Relaxed surfaces of Pm4C2O (R-3m)

Miller indices refer to the conventional cell with roughly a = 3.7 Å, c = 37.7 Å. A slab's termination, or an adsorbate's site, needn't be the most stable one. Unless it was free, the lattice is the bulk crystal's, which may come from another functional.

A (0001) slab (2 C, 1 O and 4 Pm atoms), relaxed in RPBE:
7
Lattice="3.6462 0 0 -1.8231 3.1577 0 0 0 24.1444" pbc="T T F"
Pm 0 0 7.71
C 0 2.105 8.987
Pm 1.823 1.053 10.583
O 0 0 12.072
Pm 0 2.105 13.561
C 1.823 1.053 15.157
Pm 0 0 16.434

A (0001) slab with N added as an adsorbate (6 C, 1 N, 3 O and 12 Pm atoms), relaxed in RPBE with the first 12 atoms held:
22
Lattice="0 6.3155 0 -5.4694 3.1577 0 0 0 24.1444" pbc="T T F"
Pm 0 0 6.46
Pm -1.823 3.158 6.46
Pm -3.646 6.315 6.46
C -3.646 2.105 7.737
C 0 2.105 7.737
C -1.823 5.263 7.737
Pm -1.823 1.053 9.333
Pm -3.646 4.21 9.333
Pm 0 4.21 9.333
O 0 0 10.822
O -1.823 3.158 10.822
O -3.646 6.315 10.822
Pm -1.823 5.263 12.361
Pm -3.646 2.105 12.451
Pm 0 2.105 12.451
C -3.615 4.228 13.866
C -0.031 4.228 13.867
C -1.823 7.332 13.866
Pm -1.823 3.277 15.326
Pm -3.542 6.255 15.326
Pm -0.103 6.256 15.326
N -1.823 5.263 16.406

A (0001) slab with N added as an adsorbate (6 C, 1 N, 3 O and 12 Pm atoms), relaxed in RPBE with the first 12 atoms held:
22
Lattice="0 6.3155 0 -5.4694 3.1577 0 0 0 24.1444" pbc="T T F"
Pm 0 0 6.46
Pm -1.823 3.158 6.46
Pm -3.646 6.315 6.46
C -3.646 2.105 7.737
C 0 2.105 7.737
C -1.823 5.263 7.737
Pm -1.823 1.053 9.333
Pm -3.646 4.21 9.333
Pm 0 4.21 9.333
O 0 0 10.822
O -1.823 3.158 10.822
O -3.646 6.315 10.822
Pm -3.64 2.101 12.393
Pm -0.006 2.101 12.393
Pm -1.823 5.27 12.393
C -1.823 1.053 13.676
C -3.646 4.21 13.959
C 0 4.21 13.959
Pm -0.068 0.039 15.295
Pm -1.823 3.079 15.295
Pm -3.578 6.355 15.295
N -1.823 1.053 16.41

A (0001) slab with H added as an adsorbate (6 C, 1 H, 3 O and 12 Pm atoms), relaxed in RPBE with the first 12 atoms held:
22
Lattice="0 6.3155 0 -5.4694 3.1577 0 0 0 24.1444" pbc="T T F"
Pm 0 0 6.46
Pm -1.823 3.158 6.46
Pm -3.646 6.315 6.46
C -3.646 2.105 7.737
C 0 2.105 7.737
C -1.823 5.263 7.737
Pm -1.823 1.053 9.333
Pm -3.646 4.21 9.333
Pm 0 4.21 9.333
O 0 0 10.822
O -1.823 3.158 10.822
O -3.646 6.315 10.822
Pm -3.646 2.105 12.33
Pm 0 2.105 12.33
Pm -1.823 5.263 12.296
C -3.625 4.223 13.891
C -0.022 4.223 13.891
C -1.823 7.343 13.891
Pm -1.823 3.221 15.202
Pm -3.592 6.284 15.202
Pm -0.055 6.284 15.202
H -1.823 5.263 16.539

A (0001) slab with H added as an adsorbate (6 C, 1 H, 3 O and 12 Pm atoms), relaxed in RPBE with the first 12 atoms held:
22
Lattice="0 6.3155 0 -5.4694 3.1577 0 0 0 24.1444" pbc="T T F"
Pm 0 0 6.46
Pm -1.823 3.158 6.46
Pm -3.646 6.315 6.46
C -3.646 2.105 7.737
C 0 2.105 7.737
C -1.823 5.263 7.737
Pm -1.823 1.053 9.333
Pm -3.646 4.21 9.333
Pm 0 4.21 9.333
O 0 0 10.822
O -1.823 3.158 10.822
O -3.646 6.315 10.822
Pm -3.642 2.108 12.32
Pm 0 2.1 12.32
Pm -1.827 5.265 12.32
C 0 4.21 13.784
C -1.823 1.053 13.954
C -3.646 4.21 13.954
Pm -1.748 3.201 15.202
Pm 0 6.229 15.202
Pm -3.722 6.359 15.202
H 0 4.211 16.599

A (0001) slab with OH added as an adsorbate (6 C, 1 H, 4 O and 12 Pm atoms), relaxed in RPBE with the first 12 atoms held:
23
Lattice="0 6.3155 0 -5.4694 3.1577 0 0 0 24.1444" pbc="T T F"
Pm 0 0 6.46
Pm -1.823 3.158 6.46
Pm -3.646 6.315 6.46
C -3.646 2.105 7.737
C 0 2.105 7.737
C -1.823 5.263 7.737
Pm -1.823 1.053 9.333
Pm -3.646 4.21 9.333
Pm 0 4.21 9.333
O 0 0 10.822
O -1.823 3.158 10.822
O -3.646 6.315 10.822
Pm -3.646 2.105 12.33
Pm 0 2.105 12.33
Pm -1.823 5.263 12.295
C -3.611 4.231 13.892
C -0.035 4.231 13.892
C -1.823 7.328 13.892
Pm -1.823 3.223 15.208
Pm -3.59 6.283 15.208
Pm -0.057 6.283 15.208
O -1.823 5.264 16.697
H -1.823 5.264 17.665

A (0001) slab with OH added as an adsorbate (6 C, 1 H, 4 O and 12 Pm atoms), relaxed in RPBE with the first 12 atoms held:
23
Lattice="0 6.3155 0 -5.4694 3.1577 0 0 0 24.1444" pbc="T T F"
Pm 0 0 6.46
Pm -1.823 3.158 6.46
Pm -3.646 6.315 6.46
C -3.646 2.105 7.737
C 0 2.105 7.737
C -1.823 5.263 7.737
Pm -1.823 1.053 9.333
Pm -3.646 4.21 9.333
Pm 0 4.21 9.333
O 0 0 10.822
O -1.823 3.158 10.822
O -3.646 6.315 10.822
Pm -3.651 2.108 12.322
Pm -5.465 5.266 12.322
Pm -1.823 5.257 12.322
C -1.823 1.053 13.786
C -3.646 4.211 13.946
C 0 4.21 13.946
Pm -0.066 0.039 15.21
Pm -1.823 3.081 15.21
Pm -3.58 6.354 15.21
O -1.823 1.053 16.766
H -1.823 1.053 17.734

A (0001) slab with C added as an adsorbate (7 C, 3 O and 12 Pm atoms), relaxed in RPBE with the first 12 atoms held:
22
Lattice="0 6.3155 0 -5.4694 3.1577 0 0 0 24.1444" pbc="T T F"
Pm 0 0 6.46
Pm -1.823 3.158 6.46
Pm -3.646 6.315 6.46
C -3.646 2.105 7.737
C 0 2.105 7.737
C -1.823 5.263 7.737
Pm -1.823 1.053 9.333
Pm -3.646 4.21 9.333
Pm 0 4.21 9.333
O 0 0 10.822
O -1.823 3.158 10.822
O -3.646 6.315 10.822
Pm -3.673 2.121 12.381
Pm -1.823 5.231 12.381
Pm -5.442 5.279 12.381
C -1.823 1.053 13.691
C -3.646 4.21 13.928
C 0 4.21 13.928
C -1.823 1.053 15.051
Pm -5.276 3.046 15.396
Pm -1.823 3.381 15.396
Pm -3.839 6.204 15.396

A (0001) slab with C added as an adsorbate (7 C, 3 O and 12 Pm atoms), relaxed in RPBE with the first 12 atoms held:
22
Lattice="0 6.3155 0 -5.4694 3.1577 0 0 0 24.1444" pbc="T T F"
Pm 0 0 6.46
Pm -1.823 3.158 6.46
Pm -3.646 6.315 6.46
C -3.646 2.105 7.737
C 0 2.105 7.737
C -1.823 5.263 7.737
Pm -1.823 1.053 9.333
Pm -3.646 4.21 9.333
Pm 0 4.21 9.333
O 0 0 10.822
O -1.823 3.158 10.822
O -3.646 6.315 10.822
Pm -0.003 2.104 12.3
Pm -1.947 5.2 12.448
Pm -3.762 8.345 12.448
C -1.605 1.179 13.644
C -3.813 4.04 13.97
C -0.23 4.151 13.97
C -2.529 6.96 14.451
Pm -2.069 3.099 15.281
Pm -0.174 6.132 15.281
Pm -4.179 6.008 15.585

A (0001) slab with O added as an adsorbate (6 C, 4 O and 12 Pm atoms), relaxed in RPBE with the first 12 atoms held:
22
Lattice="0 6.3155 0 -5.4694 3.1577 0 0 0 24.1444" pbc="T T F"
Pm 0 0 6.46
Pm -1.823 3.158 6.46
Pm -3.646 6.315 6.46
C -3.646 2.105 7.737
C 0 2.105 7.737
C -1.823 5.263 7.737
Pm -1.823 1.053 9.333
Pm -3.646 4.21 9.333
Pm 0 4.21 9.333
O 0 0 10.822
O -1.823 3.158 10.822
O -3.646 6.315 10.822
Pm -1.823 5.263 12.27
Pm -3.646 2.105 12.367
Pm 0 2.105 12.367
C -3.607 4.233 13.871
C -0.04 4.233 13.871
C -1.823 7.322 13.871
Pm -1.823 3.288 15.244
Pm -3.534 6.251 15.243
Pm -0.113 6.251 15.244
O -1.824 5.263 16.42

A (0001) slab with O added as an adsorbate (6 C, 4 O and 12 Pm atoms), relaxed in RPBE with the first 12 atoms held:
22
Lattice="0 6.3155 0 -5.4694 3.1577 0 0 0 24.1444" pbc="T T F"
Pm 0 0 6.46
Pm -1.823 3.158 6.46
Pm -3.646 6.315 6.46
C -3.646 2.105 7.737
C 0 2.105 7.737
C -1.823 5.263 7.737
Pm -1.823 1.053 9.333
Pm -3.646 4.21 9.333
Pm 0 4.21 9.333
O 0 0 10.822
O -1.823 3.158 10.822
O -3.646 6.315 10.822
Pm -3.651 2.108 12.338
Pm -5.465 5.265 12.337
Pm -1.824 5.257 12.338
C -1.823 1.052 13.663
C -3.647 4.21 13.984
C -0.001 4.21 13.984
Pm -0.118 0.068 15.242
Pm -1.823 3.021 15.242
Pm -3.528 6.384 15.242
O -1.823 1.052 16.535
